Relaxed structures from a DFT study of Li on Zn's site next to a vacancy of Zn in ZnO (P63mc)

They can include metastable forms and reference structures, such as a clean host or a free molecule. Learned potentials proposed many of the starting structures, and made any amorphous part.

A periodic cell (LiO150Zn148, charge -1, net moment 2 μB), relaxed in HSE06:
299
Lattice="16.2469 0 0 -8.1234 14.0702 0 0 0 15.663" pbc="T T T"
Zn 6.593 1.904 0.047
Zn 9.763 1.869 0.003
Zn 13.003 1.873 0.002
Zn -1.625 4.687 0.002
Zn 1.618 4.689 0
Zn 4.872 4.692 0.007
Zn 8.131 4.698 0.004
Zn 11.374 4.691 0.003
Zn -3.243 7.505 0.001
Zn 0 7.504 0
Zn 3.248 7.51 -0.002
Zn 6.499 7.513 0.001
Zn 9.744 7.502 0.001
Zn -4.869 10.266 0.029
Zn 3.26 13.131 0.001
Zn 3.125 1.884 0.05
Li -6.595 13.208 0.07
O -0.006 1.886 1.99
O 3.242 1.899 2.002
O 6.506 1.891 1.997
O 9.746 1.879 1.989
O 12.994 1.881 1.989
O -1.628 4.694 1.989
O 1.625 4.695 1.985
O 4.875 4.695 1.991
O 8.122 4.693 1.988
O 11.37 4.692 1.989
O -3.252 7.506 1.986
O 0.001 7.499 1.988
O 3.249 7.504 1.986
O 6.497 7.502 1.988
O 9.745 7.502 1.986
O -4.879 10.308 1.987
O -1.62 10.306 1.984
O 1.627 10.317 1.979
O 4.871 10.316 1.983
O 8.117 10.31 1.987
O -6.521 13.141 2.006
O 0.012 13.137 1.987
O 3.252 13.135 1.988
O 6.489 13.134 1.984
O -3.263 13.146 2.182
Zn 1.619 0.905 2.599
Zn 4.865 0.918 2.6
Zn 8.122 0.925 2.618
Zn 11.372 0.937 2.609
Zn 14.625 0.934 2.601
Zn 0 3.751 2.607
Zn 3.247 3.761 2.624
Zn 6.496 3.761 2.626
Zn 9.747 3.752 2.612
Zn 12.997 3.753 2.611
Zn -1.627 6.571 2.609
Zn 1.624 6.569 2.611
Zn 4.872 6.571 2.613
Zn 8.122 6.57 2.613
Zn 11.373 6.571 2.609
Zn -3.246 9.395 2.608
Zn -0.003 9.385 2.599
Zn 3.247 9.384 2.603
Zn 6.498 9.384 2.605
Zn 9.742 9.388 2.609
Zn -4.89 12.237 2.551
Zn -1.66 12.212 2.552
Zn 1.621 12.194 2.599
Zn 4.877 12.195 2.603
Zn 8.144 12.206 2.582
O 8.127 0.946 4.603
O 11.372 0.942 4.597
O 14.615 0.942 4.593
O 1.618 0.952 4.603
O 4.874 0.976 4.621
O -0.004 3.761 4.597
O 3.246 3.768 4.607
O 6.501 3.764 4.608
O 9.748 3.756 4.599
O 12.995 3.755 4.599
O -1.626 6.566 4.597
O 1.625 6.568 4.598
O 4.873 6.569 4.601
O 8.121 6.566 4.6
O 11.37 6.564 4.597
O -3.251 9.373 4.596
O 0.005 9.373 4.59
O 3.249 9.379 4.593
O 6.492 9.376 4.595
O 9.741 9.371 4.596
O -4.898 12.18 4.607
O -1.602 12.183 4.597
O 1.632 12.194 4.591
O 4.869 12.192 4.593
O 8.105 12.19 4.593
Zn -3.254 13.13 5.126
Zn -0.005 1.879 5.21
Zn 3.243 1.881 5.217
Zn 6.499 1.88 5.225
Zn 9.75 1.878 5.221
Zn 12.997 1.877 5.219
Zn -1.627 4.693 5.221
Zn 1.618 4.695 5.225
Zn 4.872 4.694 5.228
Zn 8.127 4.694 5.228
Zn 11.373 4.692 5.223
Zn -3.251 7.505 5.217
Zn -0.002 7.506 5.217
Zn 3.247 7.507 5.221
Zn 6.497 7.507 5.222
Zn 9.747 7.504 5.221
Zn -4.878 10.323 5.204
Zn -1.623 10.322 5.199
Zn 1.623 10.32 5.209
Zn 4.872 10.32 5.215
Zn 8.12 10.322 5.207
Zn -6.506 13.131 5.186
Zn -0.002 13.128 5.203
Zn 3.249 13.133 5.214
Zn 6.495 13.133 5.207
O -0.01 1.883 7.2
O 3.245 1.886 7.211
O 6.504 1.884 7.216
O 9.753 1.881 7.208
O 12.995 1.879 7.206
O -1.628 4.692 7.208
O 1.621 4.695 7.212
O 4.873 4.696 7.215
O 8.125 4.693 7.214
O 11.372 4.691 7.21
O -3.251 7.498 7.204
O -0.001 7.502 7.205
O 3.248 7.506 7.21
O 6.497 7.504 7.21
O 9.746 7.5 7.208
O -4.878 10.309 7.199
O -1.623 10.31 7.194
O 1.627 10.317 7.198
O 4.872 10.318 7.204
O 8.118 10.314 7.198
O -6.509 13.136 7.19
O -3.25 13.136 7.162
O 0.008 13.136 7.197
O 3.25 13.135 7.203
O 6.491 13.135 7.198
Zn 1.617 0.938 7.805
Zn 4.871 0.929 7.799
Zn 8.127 0.936 7.819
Zn 11.374 0.937 7.83
Zn 14.62 0.937 7.826
Zn -0.003 3.752 7.832
Zn 3.246 3.756 7.831
Zn 6.498 3.756 7.833
Zn 9.749 3.753 7.835
Zn 12.997 3.753 7.833
Zn -1.625 6.568 7.831
Zn 1.623 6.57 7.835
Zn 4.872 6.571 7.837
Zn 8.122 6.57 7.835
Zn 11.372 6.568 7.832
Zn -3.25 9.38 7.813
Zn 0 9.382 7.82
Zn 3.247 9.384 7.831
Zn 6.497 9.384 7.829
Zn 9.744 9.382 7.821
Zn -4.872 12.2 7.781
Zn -1.632 12.198 7.783
Zn 1.625 12.193 7.821
Zn 4.873 12.195 7.828
Zn 8.12 12.195 7.808
O 1.618 0.942 9.792
O 4.873 0.939 9.801
O 8.128 0.941 9.806
O 11.374 0.937 9.816
O 14.621 0.938 9.811
O -0.001 3.753 9.818
O 3.247 3.758 9.819
O 6.498 3.759 9.821
O 9.748 3.753 9.822
O 12.997 3.753 9.819
O -1.625 6.566 9.818
O 1.624 6.568 9.821
O 4.873 6.569 9.824
O 8.121 6.568 9.822
O 11.372 6.566 9.819
O -3.25 9.375 9.799
O 0.005 9.379 9.805
O 3.249 9.382 9.818
O 6.496 9.382 9.815
O 9.741 9.378 9.808
O -4.877 12.192 9.781
O -1.622 12.192 9.777
O 1.629 12.191 9.805
O 4.873 12.194 9.813
O 8.116 12.192 9.793
Zn 0 1.872 10.441
Zn 3.237 1.873 10.417
Zn 6.503 1.875 10.415
Zn 9.75 1.873 10.442
Zn 13 1.873 10.442
Zn -1.624 4.691 10.445
Zn 1.62 4.691 10.446
Zn 4.87 4.692 10.446
Zn 8.125 4.693 10.445
Zn 11.374 4.691 10.446
Zn -3.249 7.508 10.441
Zn -0.002 7.51 10.444
Zn 3.247 7.509 10.446
Zn 6.497 7.51 10.446
Zn 9.748 7.508 10.442
Zn -4.875 10.317 10.412
Zn -1.625 10.321 10.419
Zn 1.621 10.321 10.444
Zn 4.873 10.321 10.445
Zn 8.122 10.326 10.44
Zn -6.505 13.133 10.404
Zn -3.246 13.12 10.388
Zn -0.003 13.127 10.42
Zn 3.248 13.129 10.443
Zn 6.502 13.13 10.441
O 0 1.873 12.419
O 3.244 1.869 12.407
O 6.503 1.874 12.41
O 9.75 1.878 12.427
O 12.998 1.877 12.426
O -1.624 4.689 12.429
O 1.624 4.688 12.432
O 4.871 4.687 12.434
O 8.123 4.69 12.432
O 11.373 4.691 12.431
O -3.25 7.503 12.426
O -0.001 7.507 12.427
O 3.248 7.506 12.431
O 6.497 7.507 12.431
O 9.748 7.504 12.427
O -4.873 10.316 12.399
O -1.632 10.31 12.39
O 1.619 10.321 12.426
O 4.874 10.319 12.428
O 8.128 10.323 12.419
O -6.498 13.136 12.379
O -3.252 13.126 12.385
O 0.003 13.139 12.392
O 3.25 13.13 12.425
O 6.504 13.132 12.419
Zn 4.872 0.914 12.938
Zn 8.128 0.924 13.044
Zn 6.499 3.749 13.046
Zn -3.246 9.389 13.045
Zn 9.749 9.388 13.047
Zn -4.873 12.207 12.977
Zn 1.616 0.916 13.087
Zn 11.376 0.933 13.051
Zn 14.626 0.932 13.053
Zn -0.001 3.741 13.058
Zn 3.244 3.74 13.05
Zn 9.75 3.75 13.056
Zn 13 3.75 13.055
Zn -1.624 6.568 13.053
Zn 1.621 6.569 13.054
Zn 4.873 6.569 13.056
Zn 8.123 6.571 13.052
Zn 11.374 6.569 13.055
Zn -0.016 9.393 13.061
Zn 3.245 9.388 13.056
Zn 6.507 9.392 13.058
Zn -1.623 12.19 13.08
Zn 1.611 12.201 13.06
Zn 4.882 12.199 13.057
Zn 8.142 12.207 13.09
O 4.872 1.218 14.935
O -5.146 12.071 14.934
O 8.139 0.942 15.03
O 11.38 0.941 15.036
O 14.613 0.939 15.035
O 1.605 0.953 15.029
O 3.255 3.748 15.039
O -0.004 3.754 15.041
O 6.501 3.754 15.037
O 9.748 3.751 15.042
O 12.995 3.753 15.04
O -1.625 6.56 15.038
O 1.629 6.56 15.039
O 4.875 6.563 15.041
O 8.12 6.564 15.037
O 11.372 6.565 15.041
O -3.253 9.372 15.03
O 0.003 9.36 15.038
O 3.25 9.382 15.039
O 6.503 9.378 15.04
O 9.744 9.367 15.032
O -1.519 12.136 14.973
O 1.648 12.203 15.037
O 4.883 12.198 15.038
O 8.127 12.191 15.031
Zn 1.61 10.329 15.65
Zn 0.005 1.854 15.66
Zn 4.879 10.325 15.657
Zn -1.636 10.367 15.655
Zn 8.134 10.36 15.657
Zn -0.041 13.11 15.657
Zn 6.54 13.12 15.654

A periodic cell (LiO150Zn148, charge -2, net moment 1 μB), relaxed in HSE06:
299
Lattice="16.2469 0 0 -8.1234 14.0702 0 0 0 15.663" pbc="T T T"
Zn 9.742 1.872 0.002
Zn 13.002 1.874 0.006
Zn -1.628 4.686 0.008
Zn 1.62 4.68 0.001
Zn 8.127 4.691 0.005
Zn 11.373 4.691 0.008
Zn -3.244 7.504 0.006
Zn 0.003 7.494 0.006
Zn 6.498 7.504 0.001
Zn 9.745 7.505 0.005
Zn -4.864 10.269 0.03
Zn 3.26 13.135 0.002
Li -6.584 13.222 0.058
O -0.013 1.887 1.993
O 3.236 1.895 1.991
O 6.512 1.891 1.986
O 9.752 1.88 1.992
O 12.993 1.881 1.994
O -1.632 4.695 1.996
O 1.615 4.698 1.993
O 4.875 4.696 1.984
O 8.131 4.699 1.995
O 11.373 4.693 1.995
O -3.252 7.504 1.994
O 0 7.494 1.996
O 3.249 7.504 1.989
O 6.498 7.503 1.991
O 9.747 7.503 1.992
O -4.88 10.301 1.99
O -1.615 10.291 1.99
O 1.629 10.314 1.984
O 4.873 10.316 1.988
O 8.117 10.309 1.991
O -6.525 13.135 2.002
O 0.019 13.133 1.985
O 3.256 13.135 1.993
O 6.487 13.133 1.988
O -3.258 13.119 2.32
Zn 4.867 0.923 2.546
Zn 1.63 0.91 2.573
Zn 8.112 0.931 2.597
Zn 11.37 0.937 2.61
Zn 14.626 0.934 2.602
Zn -0.001 3.749 2.608
Zn 3.247 3.748 2.594
Zn 6.496 3.75 2.598
Zn 9.746 3.75 2.612
Zn 12.996 3.752 2.616
Zn -1.627 6.57 2.615
Zn 1.627 6.565 2.613
Zn 4.873 6.562 2.605
Zn 8.122 6.569 2.615
Zn 11.372 6.571 2.615
Zn -3.246 9.395 2.615
Zn 0.004 9.378 2.606
Zn 3.248 9.381 2.605
Zn 6.499 9.382 2.608
Zn 9.741 9.386 2.614
Zn -4.907 12.227 2.563
Zn -1.635 12.196 2.559
Zn 1.624 12.195 2.598
Zn 4.878 12.194 2.607
Zn 8.142 12.207 2.583
O 1.612 0.949 4.591
O 8.133 0.943 4.593
O 11.375 0.94 4.6
O 14.613 0.94 4.596
O 4.875 0.985 4.604
O -0.007 3.761 4.6
O 3.243 3.771 4.591
O 6.505 3.768 4.592
O 9.751 3.756 4.602
O 12.994 3.754 4.605
O -1.627 6.564 4.605
O 1.626 6.569 4.603
O 4.873 6.57 4.597
O 8.122 6.568 4.604
O 11.371 6.563 4.604
O -3.251 9.369 4.604
O 0.01 9.367 4.598
O 3.251 9.377 4.597
O 6.493 9.375 4.6
O 9.739 9.366 4.602
O -4.917 12.165 4.621
O -1.581 12.167 4.61
O 1.64 12.19 4.592
O 4.869 12.19 4.598
O 8.1 12.187 4.595
Zn -3.252 13.131 5.055
Zn -0.002 1.877 5.204
Zn 3.244 1.88 5.189
Zn 6.498 1.88 5.198
Zn 9.747 1.876 5.217
Zn 12.997 1.876 5.223
Zn -1.627 4.69 5.226
Zn 1.622 4.69 5.217
Zn 4.873 4.688 5.209
Zn 8.123 4.691 5.221
Zn 11.371 4.69 5.228
Zn -3.251 7.503 5.225
Zn 0 7.501 5.224
Zn 3.25 7.504 5.222
Zn 6.496 7.504 5.223
Zn 9.746 7.502 5.228
Zn -4.879 10.317 5.215
Zn -1.62 10.315 5.21
Zn 1.624 10.319 5.213
Zn 4.873 10.318 5.22
Zn 8.121 10.322 5.211
Zn -6.511 13.135 5.187
Zn 0.005 13.131 5.203
Zn 3.25 13.133 5.218
Zn 6.495 13.133 5.212
O -3.249 13.131 7.124
O -0.012 1.883 7.196
O 3.241 1.886 7.187
O 6.508 1.885 7.193
O 9.755 1.881 7.205
O 12.994 1.878 7.211
O -1.628 4.691 7.214
O 1.621 4.694 7.206
O 4.874 4.695 7.2
O 8.126 4.693 7.209
O 11.372 4.69 7.216
O -3.251 7.496 7.212
O 0 7.5 7.212
O 3.249 7.505 7.212
O 6.497 7.503 7.212
O 9.746 7.499 7.215
O -4.878 10.304 7.209
O -1.622 10.305 7.203
O 1.628 10.316 7.203
O 4.872 10.317 7.21
O 8.118 10.313 7.203
O -6.512 13.135 7.19
O 0.012 13.135 7.196
O 3.252 13.133 7.207
O 6.49 13.134 7.203
Zn 1.622 0.941 7.799
Zn 4.871 0.923 7.764
Zn 8.122 0.938 7.814
Zn 11.371 0.937 7.835
Zn 14.623 0.937 7.83
Zn 3.25 3.749 7.821
Zn 0.001 3.75 7.832
Zn 6.495 3.751 7.824
Zn 9.745 3.751 7.837
Zn 12.997 3.751 7.839
Zn -1.624 6.566 7.839
Zn 1.625 6.564 7.838
Zn 4.872 6.563 7.837
Zn 8.12 6.565 7.839
Zn 11.371 6.566 7.84
Zn -3.25 9.38 7.823
Zn 0.002 9.381 7.828
Zn 3.248 9.38 7.837
Zn 6.497 9.381 7.835
Zn 9.744 9.382 7.831
Zn -4.863 12.207 7.769
Zn -1.64 12.204 7.77
Zn 1.623 12.193 7.826
Zn 4.873 12.195 7.835
Zn 8.122 12.195 7.814
O 1.617 0.942 9.781
O 4.873 0.939 9.758
O 8.127 0.941 9.795
O 11.372 0.937 9.82
O 14.621 0.938 9.814
O -0.001 3.753 9.816
O 3.249 3.756 9.803
O 6.496 3.757 9.806
O 9.747 3.752 9.822
O 12.996 3.752 9.825
O -1.625 6.566 9.824
O 1.625 6.565 9.822
O 4.873 6.565 9.822
O 8.121 6.565 9.825
O 11.371 6.565 9.826
O -3.251 9.375 9.807
O 0.005 9.378 9.811
O 3.249 9.379 9.823
O 6.496 9.379 9.821
O 9.742 9.378 9.816
O -4.874 12.196 9.769
O -1.624 12.195 9.765
O 1.629 12.19 9.809
O 4.873 12.194 9.82
O 8.116 12.191 9.798
Zn 0.008 1.87 10.445
Zn 3.252 1.865 10.419
Zn 6.488 1.868 10.418
Zn 9.74 1.871 10.447
Zn 12.999 1.871 10.449
Zn 1.629 4.682 10.45
Zn -3.249 7.509 10.449
Zn 9.746 7.507 10.449
Zn -4.873 10.33 10.417
Zn -1.626 10.331 10.422
Zn 8.122 10.327 10.448
Zn -6.498 13.138 10.405
Zn -3.245 13.139 10.396
Zn -0.01 13.131 10.421
Zn 6.504 13.131 10.448
Zn -1.621 4.688 10.45
Zn 4.87 4.681 10.451
Zn 8.115 4.684 10.45
Zn 11.37 4.688 10.452
Zn 0.001 7.508 10.451
Zn 3.248 7.503 10.452
Zn 6.495 7.504 10.452
Zn 1.621 10.321 10.452
Zn 4.873 10.32 10.452
Zn 3.245 13.13 10.451
O -0.004 1.874 12.419
O 3.235 1.867 12.38
O 6.509 1.874 12.385
O 9.751 1.877 12.428
O 12.997 1.875 12.431
O -1.625 4.69 12.433
O 1.626 4.686 12.428
O 4.871 4.682 12.43
O 8.12 4.689 12.431
O 11.372 4.691 12.435
O -3.251 7.504 12.433
O 0.001 7.505 12.431
O 3.25 7.504 12.435
O 6.496 7.506 12.435
O 9.747 7.506 12.433
O -4.873 10.324 12.403
O -1.63 10.311 12.39
O 1.622 10.321 12.432
O 4.874 10.318 12.435
O 8.126 10.323 12.425
O -6.5 13.137 12.376
O -3.25 13.132 12.371
O 0.004 13.141 12.389
O 3.25 13.13 12.431
O 6.503 13.132 12.424
Zn -3.245 9.396 13.046
Zn -4.858 12.23 12.983
Zn 1.634 0.925 13.094
Zn 4.871 0.924 13.086
Zn 8.109 0.931 13.051
Zn 11.37 0.935 13.06
Zn 14.631 0.935 13.062
Zn 0.006 3.74 13.061
Zn 3.25 3.712 13.07
Zn 6.491 3.723 13.067
Zn 9.742 3.748 13.06
Zn 12.999 3.749 13.059
Zn -1.622 6.568 13.058
Zn 1.624 6.558 13.06
Zn 4.872 6.553 13.063
Zn 8.12 6.562 13.059
Zn 11.372 6.569 13.061
Zn -0.018 9.396 13.065
Zn 3.244 9.384 13.063
Zn 6.507 9.388 13.065
Zn 9.753 9.393 13.05
Zn -1.641 12.209 13.086
Zn 1.602 12.205 13.068
Zn 4.881 12.2 13.063
Zn 8.149 12.212 13.093
O -5.156 12.064 14.931
O 8.139 0.947 15.031
O 11.377 0.946 15.043
O 14.613 0.944 15.042
O 1.602 0.962 15.03
O 4.865 1.131 14.963
O -0.017 3.76 15.042
O 3.229 3.779 15.04
O 6.523 3.778 15.041
O 9.756 3.756 15.044
O 12.993 3.754 15.044
O -1.629 6.561 15.043
O 1.625 6.563 15.042
O 4.876 6.564 15.046
O 8.128 6.571 15.042
O 11.373 6.566 15.046
O 0.015 9.344 15.041
O -3.253 9.367 15.033
O 3.253 9.381 15.046
O 6.505 9.377 15.047
O 9.747 9.37 15.036
O -1.474 12.09 14.966
O 1.656 12.202 15.043
O 4.885 12.199 15.044
O 8.123 12.191 15.034
Zn 3.24 1.816 15.647
Zn -0.048 13.128 15.649
Zn 6.468 1.84 15.651
Zn 0.023 1.861 15.66
Zn 4.87 4.659 15.65
Zn 3.249 7.501 15.661
Zn -1.624 10.344 15.659
Zn 1.609 10.331 15.65
Zn 4.88 10.324 15.66
Zn 8.135 10.361 15.66
Zn 6.542 13.127 15.656

A periodic cell (LiO150Zn148, charge -3), relaxed in HSE06:
299
Lattice="16.2469 0 0 -8.1234 14.0702 0 0 0 15.663" pbc="T T T"
Zn 9.748 1.878 0.006
Zn -3.253 7.505 0.004
Zn 0 7.502 0.002
Zn 3.249 7.502 0.002
Zn 6.502 7.505 0.004
Zn 1.624 10.32 0.008
Li -6.499 13.101 0.005
Zn -0.007 13.133 0.003
Zn 3.256 13.133 0.003
O -0.093 1.925 1.999
O 3.341 1.925 2
O 6.529 1.88 1.982
O 9.748 1.879 1.995
O 12.966 1.88 1.982
O -1.639 4.709 1.981
O 1.624 4.705 1.98
O 4.888 4.709 1.981
O 8.127 4.69 1.988
O 11.369 4.69 1.988
O -3.249 7.495 1.994
O 0 7.508 1.993
O 3.249 7.508 1.993
O 6.498 7.495 1.994
O 9.748 7.492 1.988
O -4.858 10.28 1.981
O -1.615 10.31 1.991
O 1.624 10.316 1.998
O 4.864 10.31 1.991
O 8.107 10.28 1.981
O -3.224 13.124 1.984
O 0.01 13.129 1.994
O 3.239 13.129 1.994
O 6.473 13.124 1.984
O -6.499 13.024 2.056
Zn 1.624 0.894 2.164
Zn 4.884 0.932 2.59
Zn 8.127 0.935 2.613
Zn 11.369 0.935 2.613
Zn 14.612 0.932 2.59
Zn 6.493 3.748 2.599
Zn 13.002 3.748 2.599
Zn -0.003 3.752 2.593
Zn 3.252 3.752 2.593
Zn 9.748 3.753 2.612
Zn -1.624 6.566 2.612
Zn 1.624 6.563 2.607
Zn 4.873 6.566 2.612
Zn 8.124 6.565 2.611
Zn 11.372 6.565 2.611
Zn -3.246 9.374 2.606
Zn 0 9.379 2.618
Zn 3.249 9.379 2.618
Zn 6.494 9.374 2.606
Zn 9.748 9.386 2.588
Zn -4.875 12.184 2.568
Zn -1.624 12.191 2.603
Zn 1.624 12.191 2.62
Zn 4.872 12.191 2.603
Zn 8.124 12.184 2.568
O 1.624 0.946 4.466
O 4.898 0.933 4.586
O 8.131 0.936 4.602
O 11.365 0.936 4.602
O 14.598 0.933 4.586
O -0.006 3.774 4.587
O 3.254 3.774 4.587
O 6.505 3.756 4.591
O 9.748 3.752 4.603
O 12.991 3.756 4.591
O -1.626 6.57 4.602
O 1.624 6.577 4.596
O 4.874 6.57 4.602
O 8.123 6.563 4.602
O 11.372 6.563 4.602
O -3.24 9.369 4.597
O 0.003 9.378 4.606
O 3.246 9.378 4.606
O 6.489 9.369 4.597
O 9.748 9.367 4.584
O -4.847 12.172 4.583
O -1.607 12.185 4.593
O 1.624 12.191 4.608
O 4.856 12.185 4.593
O 8.096 12.172 4.583
Zn 0.033 1.854 5.112
Zn 3.215 1.854 5.112
Zn -6.499 13.164 5.072
Zn 6.496 1.877 5.215
Zn 9.748 1.876 5.231
Zn 13 1.877 5.215
Zn -1.625 4.685 5.216
Zn 1.624 4.687 5.203
Zn 4.874 4.685 5.216
Zn 8.121 4.689 5.227
Zn 11.374 4.689 5.227
Zn -3.25 7.502 5.228
Zn -0.001 7.5 5.227
Zn 3.25 7.5 5.227
Zn 6.499 7.502 5.228
Zn 9.748 7.506 5.224
Zn -4.877 10.316 5.201
Zn -1.628 10.317 5.224
Zn 1.624 10.317 5.233
Zn 4.877 10.317 5.224
Zn 8.126 10.316 5.201
Zn -3.249 13.129 5.192
Zn -0.002 13.133 5.227
Zn 3.251 13.133 5.227
Zn 6.498 13.13 5.192
O -0.003 1.878 7.124
O 3.252 1.878 7.124
O -6.499 13.132 7.1
O 6.506 1.882 7.198
O 9.748 1.877 7.216
O 12.99 1.882 7.198
O -1.632 4.694 7.199
O 1.624 4.698 7.185
O 4.881 4.694 7.199
O 8.124 4.691 7.213
O 11.371 4.691 7.213
O -3.25 7.503 7.214
O -0.001 7.505 7.213
O 3.25 7.505 7.213
O 6.498 7.503 7.214
O 9.748 7.501 7.211
O -4.875 10.305 7.186
O -1.624 10.317 7.21
O 1.624 10.318 7.219
O 4.873 10.317 7.21
O 8.124 10.305 7.186
O -3.238 13.13 7.175
O 0.002 13.132 7.213
O 3.247 13.132 7.213
O 6.487 13.13 7.175
Zn 1.624 0.932 7.751
Zn 4.854 0.941 7.794
Zn 8.116 0.94 7.841
Zn 11.38 0.94 7.841
Zn 14.642 0.941 7.794
Zn 0.004 3.73 7.798
Zn 3.245 3.73 7.798
Zn 6.493 3.749 7.841
Zn 13.003 3.749 7.841
Zn 9.748 3.752 7.844
Zn -1.625 6.559 7.842
Zn 1.624 6.556 7.838
Zn 4.873 6.559 7.842
Zn 8.123 6.568 7.843
Zn 11.372 6.568 7.843
Zn -3.259 9.387 7.84
Zn -0.005 9.38 7.843
Zn 3.253 9.38 7.843
Zn 6.507 9.387 7.84
Zn 9.748 9.389 7.836
Zn -4.891 12.207 7.772
Zn -1.636 12.2 7.836
Zn 1.624 12.197 7.844
Zn 4.885 12.2 7.836
Zn 8.14 12.207 7.772
O 1.624 0.941 9.719
O -4.861 12.195 9.738
O 8.11 12.195 9.738
O 4.876 0.929 9.763
O 8.122 0.94 9.821
O 11.374 0.94 9.821
O 14.619 0.929 9.763
O 0.005 3.761 9.766
O 3.243 3.761 9.766
O 6.496 3.751 9.82
O 9.748 3.755 9.826
O 13 3.751 9.82
O -1.627 6.567 9.821
O 1.624 6.574 9.818
O 4.876 6.567 9.821
O 8.125 6.567 9.825
O 11.37 6.567 9.825
O -3.254 9.384 9.818
O -0.002 9.382 9.826
O 3.251 9.382 9.826
O 6.502 9.384 9.818
O 9.748 9.388 9.814
O -1.622 12.193 9.815
O 1.624 12.196 9.827
O 4.87 12.193 9.815
Zn 1.624 4.671 10.429
Zn -3.277 13.139 10.431
Zn 6.526 13.139 10.431
Zn -6.499 13.162 10.436
Zn 0.035 1.853 10.462
Zn 3.214 1.853 10.462
Zn 6.464 1.863 10.452
Zn 9.748 1.873 10.451
Zn 13.032 1.863 10.452
Zn -1.6 4.67 10.452
Zn 4.848 4.67 10.452
Zn 8.114 4.688 10.455
Zn 11.381 4.688 10.455
Zn -3.25 7.512 10.452
Zn -0.002 7.5 10.451
Zn 3.251 7.5 10.451
Zn 6.499 7.512 10.452
Zn 9.748 7.524 10.455
Zn -1.636 10.324 10.452
Zn 1.624 10.319 10.452
Zn 4.884 10.324 10.452
Zn -4.884 10.364 10.458
Zn 8.133 10.364 10.458
Zn -0.01 13.135 10.452
Zn 3.258 13.135 10.452
O -0.196 1.992 12.331
O 3.445 1.992 12.331
O -6.499 12.896 12.293
O 6.54 1.872 12.424
O 9.748 1.876 12.433
O 12.955 1.872 12.424
O -1.642 4.733 12.425
O 1.624 4.719 12.41
O 4.891 4.733 12.425
O 8.123 4.692 12.437
O 11.372 4.692 12.437
O -3.25 7.51 12.433
O 0.002 7.517 12.435
O 3.247 7.517 12.435
O 6.498 7.51 12.433
O 9.748 7.507 12.435
O -4.852 10.293 12.422
O -1.616 10.318 12.435
O 1.624 10.319 12.436
O 4.865 10.318 12.435
O 8.101 10.293 12.422
O -3.235 13.122 12.405
O 0.005 13.124 12.435
O 3.244 13.124 12.435
O 6.484 13.122 12.405
Zn 4.837 0.934 13.031
Zn 14.658 0.934 13.031
Zn 0.015 3.725 13.031
Zn 3.234 3.725 13.031
Zn 6.475 3.739 13.039
Zn 13.021 3.739 13.039
Zn 9.748 9.421 13.041
Zn 8.125 0.932 13.059
Zn 11.371 0.932 13.059
Zn 9.748 3.751 13.053
Zn -1.626 6.576 13.06
Zn 1.624 6.563 13.057
Zn 4.875 6.576 13.06
Zn 8.123 6.573 13.053
Zn 11.373 6.573 13.053
Zn -3.255 9.392 13.064
Zn -0.002 9.386 13.064
Zn 3.251 9.386 13.064
Zn 6.504 9.392 13.064
Zn -4.923 12.249 13.09
Zn -1.645 12.203 13.061
Zn 1.624 12.194 13.063
Zn 4.894 12.203 13.061
Zn 8.172 12.249 13.09
O 4.905 0.937 15.023
O 8.135 0.936 15.047
O 11.36 0.936 15.047
O 14.591 0.937 15.023
O -0.009 3.771 15.025
O 3.257 3.771 15.025
O 6.504 3.754 15.035
O 9.748 3.752 15.044
O 12.992 3.754 15.035
O -1.626 6.573 15.048
O 1.624 6.57 15.046
O 4.874 6.573 15.048
O 8.124 6.562 15.043
O 11.372 6.562 15.043
O -3.241 9.367 15.049
O 6.49 9.367 15.049
O 9.748 9.367 15.035
O -4.844 12.171 15.033
O -1.615 12.195 15.046
O 4.863 12.195 15.046
O 8.092 12.171 15.033
O 0.002 9.382 15.051
O 3.247 9.382 15.051
O 1.624 12.192 15.05
O 1.624 0.903 15.641
Zn 0.012 1.853 15.588
Zn 3.237 1.853 15.589
Zn 1.624 4.666 15.649
Zn -4.885 10.354 15.643
Zn 8.134 10.354 15.643
Zn -3.299 13.133 15.645
Zn 6.548 13.133 15.645
Zn 6.494 1.872 15.654
Zn 13.002 1.872 15.654
Zn -1.62 4.683 15.653
Zn 4.869 4.683 15.653
Zn 8.12 4.688 15.66
Zn 11.376 4.688 15.66
Zn 9.748 7.513 15.658
Zn -1.636 10.327 15.661
Zn 4.885 10.327 15.661
